Relaxed structures from a DFT study of gaseous Mo(PF3)5; name: pentakis(trifluorophosphine)molybdenum

They can include metastable forms and fragments. An ion may have rearranged or come apart. Learned potentials proposed many of the starting structures.

The neutral form of Mo(PF3)5 (15 F, 1 Mo and 5 P atoms, singlet), relaxed in ωB97X-D3(BJ):
21
pbc="F F F"
Mo -0.053 -0.375 0.401
F 0.235 2.374 2.368
P -0.74 1.233 1.941
F -1.965 2.139 1.6
F -1.191 0.782 3.375
F -0.218 -2.181 -2.469
P 0.613 -1.962 -1.166
F 0.687 -3.456 -0.694
F 2.017 -1.873 -1.842
F 2.665 1.118 1.845
P 2.19 -0.078 0.963
F 2.922 -1.225 1.745
F 3.226 0.103 -0.19
F -2.93 -2.094 0.062
P -2.253 -0.721 -0.284
F -3.418 0.211 0.18
F -2.572 -0.692 -1.811
F 1.112 2.448 -0.84
P 0.143 1.238 -1.104
F -1.109 2.093 -1.52
F 0.641 0.919 -2.561

The cation of Mo(PF3)5 (15 F, 1 Mo and 5 P atoms, charge +1, doublet), relaxed in ωB97X-D3(BJ):
21
pbc="F F F"
Mo -0.078 -0.342 0.396
F 0.181 2.505 2.182
P -0.779 1.31 1.97
F -2.096 2.085 1.742
F -0.977 0.836 3.431
F -0.014 -2.012 -2.545
P 0.669 -1.971 -1.157
F 0.512 -3.448 -0.72
F 2.151 -1.967 -1.606
F 2.697 0.753 2.171
P 2.266 -0.132 0.982
F 2.993 -1.446 1.344
F 3.181 0.432 -0.126
F -2.896 -2.082 0.166
P -2.372 -0.687 -0.252
F -3.524 0.21 0.241
F -2.674 -0.688 -1.767
F 0.958 2.505 -0.82
P 0.133 1.272 -1.251
F -1.152 1.94 -1.792
F 0.821 0.928 -2.59

The anion of Mo(PF3)5 (15 F, 1 Mo and 5 P atoms, charge -1, doublet), relaxed in ωB97X-D3(BJ):
21
pbc="F F F"
Mo -0.376 -0.068 0.013
F 1.109 -2.878 1.161
P -0.177 -1.963 1.289
F -1.206 -3.167 1.143
F -0.192 -1.936 2.87
F 2.635 0.159 1.411
P 1.765 0.44 0.105
F 2.838 -0.183 -0.895
F 2.285 1.936 -0.07
F -1.149 3.141 -0.872
P -0.939 1.66 -1.386
F -2.265 1.61 -2.262
F 0.003 2.048 -2.598
F -2.308 1.357 2.464
P -0.842 1.21 1.864
F -0.152 0.895 3.25
F -0.53 2.759 1.872
F -1.444 -2.066 -2.53
P -0.179 -1.398 -1.839
F 0.685 -2.722 -1.805
F 0.438 -0.835 -3.182
